Relaxed point defects in AlZnAsS (Pca21)

Each is one defect in a periodic cell, named by the atoms that it adds and removes. Nearby atoms may have rearranged, and its site needn't be the most stable one. Unless it was free, the lattice is the bulk crystal's, which may come from another functional.

One Al vacancy (Al15As16S16Zn16, charge -2, atomic moments summing to 0.5 μB), loosely relaxed in r2SCAN:
63
Lattice="-6.7687 -7.7774 6.4363 6.7687 -7.7774 6.4363 -6.7687 7.7774 6.4363" pbc="T T T"
S 0.545 -2.958 2.475
Al -0.437 -0.92 3.12
As -0.581 -1.004 5.564
As -3.963 0.988 5.564
S -0.617 -4.854 5.698
S -3.957 -2.959 5.682
Al 0.519 -6.767 6.356
Al -2.868 -1.037 6.364
Al -6.257 1.03 6.363
Zn -2.928 -4.981 6.503
Zn 4.068 -4.852 6.46
Zn -6.256 -2.943 6.469
Zn 0.559 -2.905 6.504
Zn -2.765 2.863 6.505
Zn -6.195 4.924 6.488
As -6.172 -6.784 8.542
As -2.809 -8.786 8.801
As 4.001 -8.786 8.792
As 0.584 -6.771 8.789
As -2.79 -1.013 8.801
As -6.193 1.011 8.796
S 0.559 -10.718 8.889
S -2.856 -4.845 8.911
S 3.951 -4.832 8.894
S -6.219 -2.951 8.901
S 0.551 -2.968 8.897
S -2.832 2.945 8.89
Al -0.519 -8.792 9.583
Al -4.017 -6.783 9.574
Al 2.893 -6.764 9.559
Al -7.286 -1.028 9.571
Al -0.489 -1.013 9.628
Al -3.891 1.013 9.586
Zn -3.982 -10.681 9.716
Zn 2.799 -10.654 9.724
Zn -7.273 -5.017 9.697
Zn -0.617 -4.891 9.716
Zn -3.983 -2.897 9.716
Zn -7.37 2.904 9.736
As -0.586 -8.754 12.013
As -3.973 -6.757 12.016
As -7.365 -1.001 12.005
As -0.391 -0.871 12.028
As -10.9 0.889 12.031
As -3.948 1.028 12.014
S -0.564 -12.569 12.119
S -3.972 -10.722 12.118
S -7.298 -4.811 12.122
S -0.56 -4.814 12.121
S -10.693 -3.011 12.12
S -3.879 -2.893 12.127
Al -2.888 -8.786 12.789
Al -6.262 -6.76 12.811
Al -9.677 -1.039 12.801
Al -2.722 -0.945 12.787
Zn -6.148 -2.869 12.939
Zn -2.807 -4.87 12.955
As -2.818 -8.796 15.223
As -6.223 -6.747 15.223
S -2.85 -4.843 15.362
Al -3.943 -6.793 16.055
Zn -3.963 -10.707 16.161
Zn -7.364 -4.865 16.274

One interstitial S atom (Al16As16S17Zn16, charge -2), loosely relaxed in r2SCAN:
65
Lattice="-6.7687 -7.7774 6.4363 6.7687 -7.7774 6.4363 -6.7687 7.7774 6.4363" pbc="T T T"
Al -0.406 -1.045 3.114
Zn 2.608 -3.253 3.474
As -0.548 -1.011 5.547
S -0.545 -4.769 5.627
As -3.91 1.004 5.632
S -3.925 -2.947 5.661
Al -6.258 -6.761 6.329
Al -6.253 0.999 6.325
Zn -6.176 -2.847 6.419
Al -2.844 -1.034 6.367
Al 0.328 -6.767 6.508
Zn 3.976 -4.972 6.543
Zn 0.577 -2.896 6.541
Zn -2.78 2.921 6.524
Zn -6.143 4.868 6.477
Zn -2.775 -4.954 6.556
S -1.782 -7.026 7.767
As 4.065 -8.79 8.802
As -6.05 -6.794 8.756
S -6.178 -2.926 8.824
As -2.791 -1.009 8.794
As -6.187 0.982 8.762
S 0.521 -10.648 8.879
As 0.874 -6.722 8.903
S 4.089 -4.803 8.933
S 0.586 -2.927 8.922
S -2.82 2.838 8.923
S -6.29 4.715 8.87
As -3.054 -9.253 8.969
S -2.873 -4.622 9.01
Al -0.69 -8.626 9.39
Al -3.637 -6.867 9.37
Al -7.287 -1.041 9.531
Al -0.502 -0.996 9.573
Al -3.903 0.955 9.618
Zn 2.763 -10.619 9.707
Al 3.101 -6.741 9.665
Zn -7.207 -4.89 9.693
Zn -0.559 -4.898 9.689
Zn -7.434 2.827 9.704
Zn -4.003 -2.806 9.805
As -0.599 -8.754 11.896
As -3.923 -6.794 11.88
As -7.347 -1.064 11.928
As -10.786 0.988 11.92
As -0.592 -1.013 12.001
As -4.071 0.988 12.045
S -0.569 -12.596 12.098
S -7.295 -4.83 12.094
S -0.547 -4.827 12.116
S -10.687 -2.951 12.121
S -3.959 -10.812 12.248
S -3.929 -2.94 12.174
Al -6.206 -6.762 12.727
Al -2.868 -8.807 12.75
Al -2.884 -0.981 12.812
Zn -2.797 -4.928 12.91
Zn -6.175 -2.886 12.937
Al -9.595 -0.953 12.986
As -2.813 -8.791 15.182
As -6.204 -6.751 15.162
S -2.886 -4.827 15.305
Al -3.93 -6.779 15.962
Zn -7.334 -4.837 16.133
Zn -3.928 -10.68 16.191

One interstitial S atom (Al16As16S17Zn16, charge -1, atomic moments summing to 0.6 μB), loosely relaxed in r2SCAN:
65
Lattice="-6.7687 -7.7774 6.4363 6.7687 -7.7774 6.4363 -6.7687 7.7774 6.4363" pbc="T T T"
Al -0.429 -1.034 3.123
Zn 2.557 -3.29 3.49
As -0.55 -1.02 5.55
As -3.922 1.013 5.598
S -0.572 -4.835 5.686
S -3.923 -2.94 5.661
Al -6.245 -6.766 6.323
Al -6.25 1.011 6.328
Al 0.465 -6.785 6.445
Zn -6.168 -2.851 6.437
Al -2.848 -1.017 6.353
Zn 4.012 -4.943 6.534
Zn 0.557 -2.919 6.537
Zn -2.78 2.92 6.504
Zn -6.14 4.864 6.464
Zn -2.827 -4.912 6.579
S -1.954 -7.123 7.997
As 4.052 -8.792 8.793
As -6.072 -6.798 8.751
S -6.191 -2.913 8.843
As -2.775 -0.98 8.778
As -6.187 0.996 8.769
S 0.562 -10.681 8.885
As -2.983 -9.32 8.893
As 0.816 -6.73 8.865
S 4.082 -4.801 8.913
S 0.581 -2.936 8.907
S -2.817 2.877 8.912
S -6.284 4.734 8.877
S -2.887 -4.57 8.994
Al -0.618 -8.706 9.445
Al -3.718 -6.797 9.435
Al 3.066 -6.737 9.62
Al -7.288 -1.02 9.557
Al -0.49 -0.997 9.567
Al -3.894 0.975 9.589
Zn 2.795 -10.642 9.708
Zn -7.217 -4.883 9.699
Zn -0.589 -4.883 9.682
Zn -7.433 2.825 9.737
Zn -4.011 -2.752 9.793
As -0.594 -8.758 11.917
As -3.918 -6.788 11.903
As -10.758 0.993 11.94
As -7.35 -1.035 11.974
As -0.574 -1.016 11.994
As -3.993 1 12.018
S -0.545 -12.594 12.095
S -7.295 -4.827 12.094
S -0.546 -4.825 12.105
S -10.694 -2.967 12.073
S -3.962 -10.797 12.224
S -3.934 -2.933 12.16
Al -6.214 -6.766 12.732
Al -2.863 -8.801 12.756
Al -2.86 -0.997 12.805
Zn -2.786 -4.903 12.907
Zn -6.172 -2.888 12.941
Al -9.628 -1.008 12.914
As -2.806 -8.783 15.186
As -6.192 -6.751 15.165
S -2.864 -4.83 15.305
Al -3.92 -6.773 15.971
Zn -3.937 -10.683 16.145
Zn -7.325 -4.846 16.138

One interstitial As atom (Al16As17S16Zn16, charge +1), relaxed in r2SCAN:
65
Lattice="-6.7687 -7.7774 6.4363 6.7687 -7.7774 6.4363 -6.7687 7.7774 6.4363" pbc="T T T"
S 0.501 -2.927 2.467
Al -0.528 -0.977 3.182
As 2.747 -6.755 5.591
As -0.591 -0.985 5.602
As -3.975 1.015 5.569
As -3.968 -6.836 5.708
S -0.594 -4.812 5.678
S -3.963 -2.909 5.672
Al -6.266 1.022 6.331
Al -6.325 -6.771 6.403
Al 0.435 -6.763 6.378
Al -2.888 -0.982 6.379
Zn 3.974 -4.897 6.488
Zn -2.807 -4.739 6.536
Zn -6.198 -2.897 6.498
Zn 0.556 -2.886 6.509
Zn -2.807 2.876 6.542
Zn -6.228 4.892 6.514
As -2.427 -7.202 7.947
As -2.506 -9.545 8.5
As 3.961 -8.757 8.801
As 0.508 -6.773 8.816
As -6.245 -6.72 8.815
As -2.793 -0.892 8.799
As -6.185 1.036 8.752
S 3.909 -4.825 8.869
S -2.861 -4.42 8.947
S -6.227 -2.955 8.873
S 0.524 -2.942 8.881
S -2.828 2.946 8.925
Al -7.247 -1.002 9.486
Al -0.376 -8.943 9.564
Al 2.855 -6.753 9.598
Al -3.994 -6.35 9.57
Al -0.512 -1 9.593
Al -3.918 1.053 9.604
Zn 2.886 -10.686 9.736
Zn -7.355 2.885 9.73
Zn -4.12 -10.711 9.811
Zn -7.422 -4.844 9.759
Zn -0.647 -4.816 9.752
Zn -4.064 -2.634 9.808
As -7.252 -1.048 11.893
As -0.591 -8.792 11.973
As -3.96 -6.742 11.959
S -10.813 -3.072 11.992
As -0.613 -1.003 12.018
S -0.557 -12.602 12.108
S -3.968 -10.726 12.144
S -0.575 -4.817 12.121
S -7.343 -4.818 12.151
S -3.928 -2.936 12.15
Al -9.545 -1.3 12.547
Al -2.882 -8.776 12.748
Al -6.243 -6.748 12.818
Al -2.901 -0.985 12.815
Zn -6.154 -2.918 12.95
Zn -2.789 -4.88 12.952
As -2.792 -8.794 15.192
As -6.14 -6.776 15.267
S -6.059 -3.053 15.333
S -2.796 -4.85 15.353
Al -3.832 -6.783 16.031
Zn -4.016 -10.69 16.057
Zn -7.352 -4.9 16.156

One interstitial As atom (Al16As17S16Zn16, charge +3), relaxed in r2SCAN:
65
Lattice="-6.7687 -7.7774 6.4363 6.7687 -7.7774 6.4363 -6.7687 7.7774 6.4363" pbc="T T T"
S 0.507 -2.947 2.508
Al -0.564 -1.054 3.304
As -3.921 -6.709 5.628
As 2.781 -6.729 5.611
As -3.986 1.02 5.621
S -0.615 -4.816 5.737
S -3.953 -2.924 5.741
As -0.597 -1.008 5.714
Al 0.493 -6.73 6.409
Al -2.906 -0.983 6.439
Al -6.276 1.022 6.401
Zn 3.927 -4.861 6.542
Zn 0.599 -2.926 6.547
Zn -6.157 -2.814 6.548
Zn -2.795 2.885 6.513
Zn -6.146 4.716 6.55
Zn -2.797 -4.744 6.653
As -5.468 -8.067 7.149
As -2.797 -8.763 8.844
As 0.579 -6.735 8.823
As -6.193 1.029 8.82
S 0.579 -10.674 8.896
As 3.957 -8.766 8.875
S 3.919 -4.818 8.915
S 0.57 -2.985 8.934
S -6.192 -2.924 8.922
As -2.826 -0.994 8.879
S -2.897 2.989 8.884
As -6.203 -6.753 8.986
S -2.856 -4.804 8.994
Al -0.508 -1.08 9.495
Al -0.484 -8.744 9.621
Al 2.854 -6.747 9.64
Al -7.263 -0.987 9.601
Al -3.915 1.044 9.627
Al -3.846 -6.748 9.735
Zn -7.444 -4.72 9.719
Zn -4.016 -10.644 9.756
Zn 2.781 -10.649 9.796
Zn -0.613 -4.891 9.772
Zn -3.985 -2.882 9.819
Zn -7.371 2.874 9.794
As -0.607 -8.761 12.038
As -7.305 -0.991 12.02
As -0.624 -1.012 12.017
S -0.619 -12.466 12.061
S -3.969 -10.723 12.133
As -3.97 -6.744 12.149
S -7.321 -4.794 12.121
S -10.708 -2.955 12.131
S -0.604 -4.831 12.155
S -3.902 -2.927 12.197
Al -2.889 -8.809 12.833
Al -6.291 -6.723 12.794
Al -9.545 -1.088 12.838
Al -2.962 -0.946 12.914
Zn -6.144 -2.872 12.959
Zn -2.801 -4.846 13.054
As -2.794 -8.823 15.26
As -6.226 -6.71 15.355
S -2.85 -4.817 15.446
Al -3.854 -6.801 15.949
Zn -7.512 -4.618 16.104
Zn -3.977 -10.685 16.192
Al -6.378 -6.57 17.89

One interstitial As atom (Al16As17S16Zn16, charge -1), loosely relaxed in r2SCAN:
65
Lattice="-6.7687 -7.7774 6.4363 6.7687 -7.7774 6.4363 -6.7687 7.7774 6.4363" pbc="T T T"
Al -0.362 -1.051 3.162
As -3.969 -6.737 5.581
S -0.579 -4.735 5.567
As -0.574 -0.973 5.577
As -3.967 1.055 5.585
S -3.966 -2.91 5.655
Al -2.887 -0.993 6.348
Al -6.287 1.057 6.318
Al -6.263 -6.744 6.369
Al 0.421 -6.718 6.364
Zn -2.773 -4.851 6.522
Zn 3.96 -4.872 6.493
Zn 0.576 -2.878 6.484
Zn -6.198 -2.838 6.464
Zn -2.777 2.934 6.498
Zn -6.177 4.967 6.506
As 1.378 -7.783 8.456
As -0.712 -6.484 8.531
As -6.219 1.018 8.749
As -2.913 -8.914 8.808
As 4.169 -8.874 8.814
As -6.162 -6.757 8.794
As -2.833 -0.999 8.78
S 3.954 -4.801 8.892
S -3.043 -4.676 8.898
S -6.286 -2.906 8.86
S 0.578 -2.869 8.892
S -2.829 2.918 8.876
S -6.193 4.77 8.873
Al -0.559 -8.813 9.529
Al -3.837 -6.753 9.53
Al -7.339 -0.985 9.548
Al -3.917 1.026 9.545
Al 3.126 -6.807 9.644
Al -0.535 -0.977 9.573
Zn -4.018 -10.784 9.738
Zn 2.72 -10.625 9.695
Zn -7.342 -4.865 9.714
Zn -7.424 2.909 9.657
Zn -0.654 -4.589 9.847
Zn -4.109 -2.792 9.765
As -0.6 -8.732 11.954
As -3.964 -6.729 11.969
As -7.397 -0.992 11.961
As -0.624 -0.958 11.995
As -4.021 1.076 11.958
S -0.568 -12.586 12.139
S -3.949 -10.712 12.128
S -7.321 -4.793 12.102
S -10.725 -2.937 12.098
S -0.582 -4.737 12.172
S -3.993 -2.876 12.155
Al -2.887 -8.753 12.764
Al -6.254 -6.725 12.78
Al -9.661 -0.996 12.819
Al -2.931 -0.925 12.839
Zn -2.852 -4.827 12.939
Zn -6.223 -2.826 13.011
As -2.844 -8.753 15.191
As -6.198 -6.781 15.208
S -2.891 -4.812 15.316
S -6.31 -3.102 15.378
Al -3.924 -6.749 16.023
Zn -3.959 -10.642 16.167
Zn -7.402 -4.972 16.196

One interstitial As atom (Al16As17S16Zn16, charge -3), loosely relaxed in r2SCAN:
65
Lattice="-6.7687 -7.7774 6.4363 6.7687 -7.7774 6.4363 -6.7687 7.7774 6.4363" pbc="T T T"
Al -0.372 -1.058 3.109
Zn 2.567 -3.302 3.472
As -0.542 -1.004 5.544
S -0.524 -4.749 5.584
As -3.888 1.025 5.627
S -3.921 -2.936 5.653
Al -6.236 -6.75 6.328
Al -6.249 1.02 6.296
Zn -6.172 -2.821 6.41
Al -2.843 -1.023 6.36
Zn -6.159 4.849 6.441
Al 0.365 -6.733 6.544
Zn 0.576 -2.894 6.542
Zn -2.775 2.946 6.524
Zn 3.988 -4.962 6.551
Zn -2.755 -4.941 6.614
As -1.751 -6.927 7.935
As -6.199 0.994 8.743
As 4.113 -8.801 8.802
As -6.063 -6.786 8.76
S -6.222 -2.872 8.813
As -2.794 -0.973 8.785
S -6.306 4.693 8.832
S 0.502 -10.638 8.895
As 1.02 -6.755 8.921
S 4.136 -4.76 8.932
S 0.542 -2.962 8.915
S -2.822 2.838 8.917
As -3.118 -9.287 9.011
S -3.022 -4.497 9.046
Al -0.708 -8.616 9.415
Al -3.677 -6.855 9.418
Al -7.326 -1.007 9.543
Zn -0.659 -5.045 9.579
Al -0.512 -1.014 9.568
Al -3.91 0.972 9.606
Zn 2.752 -10.591 9.698
Al 3.219 -6.726 9.666
Zn -7.177 -4.86 9.696
Zn -7.458 2.835 9.681
Zn -4.082 -2.689 9.83
As -0.613 -8.736 11.896
As -3.941 -6.774 11.9
As -7.374 -1.011 11.943
As -10.766 1.008 11.929
As -0.585 -1.002 11.998
As -4.059 1.005 12.035
S -0.558 -12.583 12.1
S -7.287 -4.803 12.096
S -0.571 -4.838 12.061
S -10.692 -2.937 12.109
S -3.954 -2.896 12.199
S -3.959 -10.813 12.254
Al -2.886 -8.798 12.744
Al -6.221 -6.747 12.735
Al -2.876 -0.959 12.819
Zn -2.805 -4.897 12.899
Zn -6.204 -2.831 12.952
Al -9.623 -0.948 13.043
As -2.849 -8.777 15.18
As -6.231 -6.751 15.167
S -2.917 -4.819 15.297
Al -3.961 -6.769 15.971
Zn -7.346 -4.827 16.138
Zn -3.97 -10.682 16.172

One interstitial As atom (Al16As17S16Zn16, charge +2, atomic moments summing to 0.5 μB), relaxed in r2SCAN:
65
Lattice="-6.7687 -7.7774 6.4363 6.7687 -7.7774 6.4363 -6.7687 7.7774 6.4363" pbc="T T T"
S 0.515 -2.952 2.531
Al -0.554 -1.065 3.323
As 2.768 -6.733 5.614
As -3.983 1.031 5.609
S -0.587 -4.805 5.736
S -3.949 -2.93 5.733
As -0.598 -1.019 5.733
Al 0.48 -6.743 6.407
Al -2.919 -0.982 6.422
Al -6.271 1.029 6.403
Zn 3.939 -4.868 6.539
Zn -6.158 -2.836 6.548
Zn -2.809 2.903 6.522
Zn -2.784 -4.767 6.63
Zn 0.62 -2.931 6.55
Zn -6.166 4.822 6.567
As -5.597 -7.891 7.114
As 0.578 -6.748 8.825
As -2.854 -0.994 8.845
As -6.203 1.025 8.826
S 0.582 -10.688 8.903
As -2.785 -8.76 8.85
As 3.969 -8.761 8.857
S 3.919 -4.807 8.919
S 0.574 -2.99 8.926
S -6.204 -2.935 8.926
S -2.89 2.98 8.898
S -2.85 -4.812 8.988
As -6.203 -6.752 9.112
Al -0.534 -1.087 9.472
Al -0.486 -8.761 9.625
Al 2.859 -6.744 9.625
Al -7.269 -0.997 9.618
Al -3.923 1.039 9.628
Zn -4.007 -10.637 9.748
Zn -7.44 -4.744 9.737
Zn 2.789 -10.646 9.785
Al -3.835 -6.761 9.751
Zn -0.602 -4.892 9.779
Zn -3.989 -2.887 9.805
Zn -7.368 2.884 9.795
As -0.716 -1.104 11.93
As -0.588 -8.765 12.044
As -7.344 -1 12.039
As -10.565 1.088 11.954
S -0.613 -12.485 12.061
S -3.953 -10.723 12.13
S -10.722 -2.942 12.148
As -3.958 -6.748 12.166
S -7.336 -4.807 12.151
S -0.572 -4.814 12.16
S -3.944 -2.941 12.179
Al -2.87 -8.814 12.837
Al -6.285 -6.731 12.829
Al -9.617 -1.038 12.85
Al -2.974 -0.97 12.882
Zn -2.774 -4.831 13.013
Zn -6.175 -2.879 12.962
As -2.79 -8.826 15.254
As -6.206 -6.727 15.372
S -2.824 -4.777 15.385
Al -3.812 -6.765 15.923
Zn -7.483 -4.67 16.106
Zn -3.982 -10.673 16.21
Al -6.339 -6.625 18

One interstitial As atom (Al16As17S16Zn16, charge -2, atomic moments summing to 0.6 μB), relaxed in r2SCAN:
65
Lattice="-6.7687 -7.7774 6.4363 6.7687 -7.7774 6.4363 -6.7687 7.7774 6.4363" pbc="T T T"
Al -0.407 -1.039 3.12
Zn 2.559 -3.278 3.433
As -0.547 -1.015 5.551
As -3.9 1.025 5.604
S -0.569 -4.813 5.66
S -3.928 -2.934 5.658
Al -6.245 -6.755 6.333
Al -6.248 1.021 6.304
Zn -6.168 -2.836 6.432
Al -2.849 -1.017 6.351
Al 0.401 -6.787 6.515
Zn 3.996 -4.937 6.521
Zn 0.56 -2.919 6.535
Zn -2.774 2.932 6.517
Zn -6.167 4.861 6.452
Zn -2.809 -4.934 6.633
As -1.784 -7.024 8.077
As 4.082 -8.783 8.795
As -6.09 -6.778 8.764
S -6.202 -2.871 8.834
As -2.779 -0.945 8.774
As -6.198 1.01 8.752
S 0.529 -10.659 8.892
As -3.083 -9.263 8.901
As 0.981 -6.744 8.903
S 0.548 -2.961 8.906
S -2.821 2.866 8.912
S -6.314 4.719 8.853
S -2.971 -4.493 9.025
Al -0.632 -8.671 9.465
Al -3.734 -6.801 9.463
Al -7.314 -1 9.542
Al 3.2 -6.689 9.637
Zn -0.634 -5 9.639
Al -0.501 -1.009 9.567
Al -3.908 0.988 9.599
Zn 2.773 -10.6 9.71
Zn -7.191 -4.844 9.703
Zn -7.451 2.835 9.726
Zn -4.046 -2.671 9.805
As -0.609 -8.749 11.92
As -3.945 -6.771 11.92
As -10.76 1.007 11.948
As -7.379 -1.03 11.951
As -0.585 -1.003 11.996
As -4.039 1.011 12.026
S -0.549 -12.585 12.095
S -7.292 -4.809 12.099
S -0.569 -4.833 12.078
S -10.711 -2.968 12.07
S -3.968 -10.792 12.2
S -3.951 -2.902 12.174
Al -2.887 -8.794 12.745
Al -6.23 -6.756 12.746
Al -2.875 -0.966 12.81
Zn -2.804 -4.888 12.906
Zn -6.194 -2.855 12.947
Al -9.659 -1.011 12.925
As -2.837 -8.768 15.179
As -6.216 -6.75 15.177
S -2.636 -12.515 15.337
S -2.895 -4.814 15.307
Al -3.944 -6.76 15.978
Zn -3.97 -10.675 16.138
Zn -7.342 -4.836 16.142

One interstitial Al atom (Al17As16S16Zn16, charge +3), relaxed in r2SCAN:
65
Lattice="-6.7687 -7.7774 6.4363 6.7687 -7.7774 6.4363 -6.7687 7.7774 6.4363" pbc="T T T"
S 0.549 -2.935 2.485
Al -0.537 -1.003 3.179
As -3.896 -6.81 5.642
As -0.577 -0.996 5.596
As -3.989 0.993 5.561
S -0.512 -4.813 5.687
S -3.99 -2.923 5.661
Al 0.641 -6.748 6.26
Zn -2.797 -4.717 6.331
Al -6.251 -6.75 6.413
Al -2.869 -1.011 6.355
Al -6.264 1.017 6.386
Zn 4.018 -4.865 6.524
Zn 0.617 -2.853 6.53
Zn -2.772 2.846 6.51
Zn -6.193 4.877 6.542
Zn -6.207 -2.894 6.557
Al -1.804 -6.816 7.702
As -2.809 -8.797 8.786
As 3.941 -8.788 8.795
As -6.241 -6.752 8.826
As 0.491 -6.793 8.773
S -2.748 -4.967 8.828
As -2.768 -1.006 8.78
As -6.172 1.01 8.81
S 0.552 -10.77 8.919
S 3.933 -4.821 8.898
S 0.563 -2.968 8.905
S -6.24 -2.946 8.948
S -2.81 2.973 8.896
Al 2.935 -6.752 9.588
Al -7.302 -0.986 9.582
Al -0.483 -1.023 9.607
Al -3.87 1.019 9.557
Zn 2.78 -10.675 9.708
Al -0.484 -8.891 9.66
Al -4.023 -6.788 9.695
Zn -7.352 2.898 9.697
Zn -4.067 -10.827 9.796
Zn -7.38 -4.865 9.792
Zn -0.525 -4.817 9.839
Zn -4.103 -2.66 9.824
As -0.528 -1.004 12.027
As -3.863 1.007 11.991
S -3.924 -10.731 12.13
As -0.586 -8.783 12.053
As -3.969 -6.767 12.076
S -10.751 -3.054 12.101
S -3.939 -2.945 12.138
As -7.364 -0.995 12.056
S -0.524 -12.597 12.151
S -7.32 -4.806 12.159
S -0.569 -4.819 12.165
Al -9.699 -1.184 12.725
Al -2.874 -8.792 12.828
Al -2.82 -1.026 12.811
Al -6.265 -6.753 12.856
Zn -2.796 -4.877 12.972
Zn -6.166 -2.901 12.99
As -2.817 -8.798 15.256
As -6.167 -6.77 15.291
S -2.816 -4.809 15.362
Al -3.854 -6.754 16.021
Zn -3.988 -10.692 16.154
Zn -7.36 -4.906 16.212

One interstitial Al atom (Al17As16S16Zn16, charge +2, atomic moments summing to 0.5 μB), loosely relaxed in r2SCAN:
65
Lattice="-6.7687 -7.7774 6.4363 6.7687 -7.7774 6.4363 -6.7687 7.7774 6.4363" pbc="T T T"
S 0.554 -2.941 2.478
Al -0.535 -1.018 3.171
As -0.578 -1.002 5.591
As -3.965 1.01 5.595
S -0.516 -4.795 5.672
S -3.979 -2.906 5.664
Al 0.587 -6.759 6.29
Zn -2.819 -4.754 6.323
Al -6.273 -6.76 6.387
Al -2.863 -1.004 6.372
Al -6.253 1.015 6.388
Zn 4.009 -4.872 6.53
Zn -6.197 -2.895 6.542
Zn 0.612 -2.863 6.523
Zn -2.771 2.876 6.529
Zn -6.18 4.881 6.536
Al -1.781 -6.779 7.756
As -2.822 -8.8 8.803
As 3.948 -8.79 8.792
As -6.246 -6.765 8.81
As 0.574 -6.789 8.795
As -2.782 -1.018 8.796
As -6.175 1.005 8.811
S 0.555 -10.764 8.909
S -2.806 -4.898 8.882
S 3.933 -4.818 8.907
S -6.226 -2.966 8.924
S 0.564 -2.963 8.907
S -2.814 2.966 8.911
Al -0.476 -8.868 9.648
Al 2.943 -6.759 9.624
Al -7.278 -1.012 9.586
Al -0.494 -1.022 9.605
Al -3.875 1.011 9.575
Zn 2.783 -10.671 9.711
Al -4.028 -6.775 9.696
Zn -7.354 2.896 9.704
Zn -4.043 -10.786 9.792
Zn -7.383 -4.873 9.771
Zn -0.526 -4.831 9.818
Zn -4.048 -2.781 9.786
As -0.585 -8.78 12.048
As -7.332 -1.028 12.031
As -0.556 -1.018 12.027
As -10.726 0.994 12.042
As -3.9 1.016 12.002
S -0.538 -12.592 12.144
S -3.925 -10.733 12.141
As -3.972 -6.768 12.081
S -7.324 -4.82 12.145
S -10.73 -3.014 12.115
S -3.929 -2.955 12.135
S -0.557 -4.824 12.159
Al -9.67 -1.113 12.727
Al -2.873 -8.794 12.832
Al -6.274 -6.76 12.841
Al -2.846 -1.019 12.805
Zn -2.788 -4.876 12.973
Zn -6.158 -2.919 12.965
As -2.803 -8.794 15.256
As -6.184 -6.772 15.267
S -2.825 -4.817 15.36
Al -3.881 -6.762 16.017
Zn -3.981 -10.682 16.164
Zn -7.359 -4.9 16.203

S in place of one Zn atom (Al16As16S17Zn15, charge +2), loosely relaxed in r2SCAN:
64
Lattice="-6.7687 -7.7774 6.4363 6.7687 -7.7774 6.4363 -6.7687 7.7774 6.4363" pbc="T T T"
S 0.562 -2.952 2.46
Al -0.489 -1.008 3.126
S -3.971 -2.776 5.571
As -0.559 -1.024 5.554
As -3.936 1.076 5.559
S -0.61 -4.792 5.689
S -5.949 -2.774 6.317
Al -6.314 -6.783 6.36
Al 0.474 -6.709 6.396
Al -2.804 -0.856 6.407
Al -6.172 1.081 6.426
Zn 0.574 -2.9 6.54
Zn -2.754 2.954 6.502
Zn -6.171 4.86 6.51
Zn -2.811 -4.931 6.569
Zn 3.9 -4.884 6.552
As -2.799 -8.791 8.816
As 3.986 -8.748 8.781
As -6.186 -6.753 8.785
As 0.59 -6.746 8.82
As -2.801 -1.008 8.809
As -6.211 1.012 8.83
S -2.846 -4.796 8.919
S 3.938 -4.806 8.905
S 0.557 -2.977 8.908
S -2.874 2.957 8.866
S -6.236 -2.905 9.183
Al -0.469 -8.825 9.434
Zn 2.773 -10.655 9.522
Al -3.891 -6.753 9.577
Al 2.891 -6.738 9.568
Al -0.496 -1.036 9.576
Al -3.899 1.013 9.567
Zn -3.988 -10.685 9.726
Zn -7.365 -4.885 9.741
Zn -0.612 -4.87 9.745
Al -7.312 -0.985 9.664
Zn -7.363 2.927 9.732
Zn -3.987 -2.871 9.778
S -0.771 -12.783 11.999
As -0.467 -8.81 11.961
As -3.863 -6.819 12.008
As -0.581 -1.052 11.999
As -10.776 1.04 12.001
As -3.993 0.988 11.992
S -3.965 -10.757 12.119
S -7.288 -4.853 12.125
S -0.55 -4.852 12.13
S -10.701 -2.932 12.123
As -7.351 -0.976 12.096
S -3.928 -2.973 12.157
Al -6.194 -6.796 12.781
Al -9.685 -0.988 12.811
Al -2.874 -1.027 12.795
Al -2.868 -8.884 12.858
Zn -6.175 -2.92 12.917
Zn -2.775 -4.894 12.969
As -6.179 -6.804 15.197
As -2.807 -8.793 15.261
S -2.825 -4.822 15.349
S -6.236 -3.021 15.311
Al -3.908 -6.757 16.007
Zn -7.433 -4.972 16.093
Zn -3.99 -10.679 16.179

S in place of one Zn atom (Al16As16S17Zn15, charge +1, atomic moments summing to 0.6 μB), loosely relaxed in r2SCAN:
64
Lattice="-6.7687 -7.7774 6.4363 6.7687 -7.7774 6.4363 -6.7687 7.7774 6.4363" pbc="T T T"
S 0.556 -2.966 2.466
Al -0.494 -1.017 3.125
S -3.917 -2.755 5.513
As -0.541 -1.017 5.553
As -3.938 1.078 5.564
S -0.601 -4.793 5.688
S -5.864 -2.639 6.326
Al -6.317 -6.773 6.361
Al 0.475 -6.731 6.376
Al -2.795 -0.864 6.392
Al -6.19 1.08 6.409
Zn 3.924 -4.925 6.54
Zn 0.587 -2.897 6.539
Zn -2.759 2.943 6.519
Zn -6.169 4.871 6.514
Zn -2.801 -4.935 6.561
As -2.825 -8.789 8.812
As 3.985 -8.738 8.762
As -6.193 -6.762 8.794
As 0.577 -6.746 8.797
As -2.813 -1.016 8.8
As -6.214 0.986 8.817
S -2.849 -4.796 8.915
S 3.928 -4.819 8.91
S 0.556 -2.971 8.911
S -2.869 2.955 8.886
S -6.267 -2.959 9.198
Al -0.488 -8.819 9.429
Zn 2.774 -10.646 9.504
Al -3.899 -6.753 9.58
Al 2.873 -6.744 9.573
Al -0.51 -1.033 9.58
Al -3.91 1.011 9.573
Zn -3.99 -10.684 9.741
Zn -0.611 -4.872 9.739
Al -7.297 -1.02 9.674
Zn -7.361 2.901 9.729
Zn -7.384 -4.907 9.773
Zn -4.025 -2.874 9.766
As -0.472 -8.757 11.921
S -0.732 -12.762 12.029
As -3.861 -6.822 12.012
As -0.583 -1.045 12.003
As -10.783 1.041 12.007
As -4.011 0.987 11.995
S -3.948 -10.763 12.132
S -0.548 -4.831 12.126
S -10.706 -2.938 12.126
As -7.385 -0.98 12.089
S -7.291 -4.867 12.156
S -3.932 -2.972 12.155
Al -6.187 -6.798 12.799
Al -9.688 -0.987 12.817
Al -2.875 -1.016 12.779
Al -2.843 -8.886 12.854
Zn -6.186 -2.908 12.908
Zn -2.774 -4.891 12.96
As -6.178 -6.803 15.214
As -2.796 -8.792 15.259
S -2.825 -4.826 15.339
S -6.242 -3.013 15.31
Al -3.901 -6.761 16.014
Zn -7.425 -4.97 16.138
Zn -3.982 -10.678 16.177
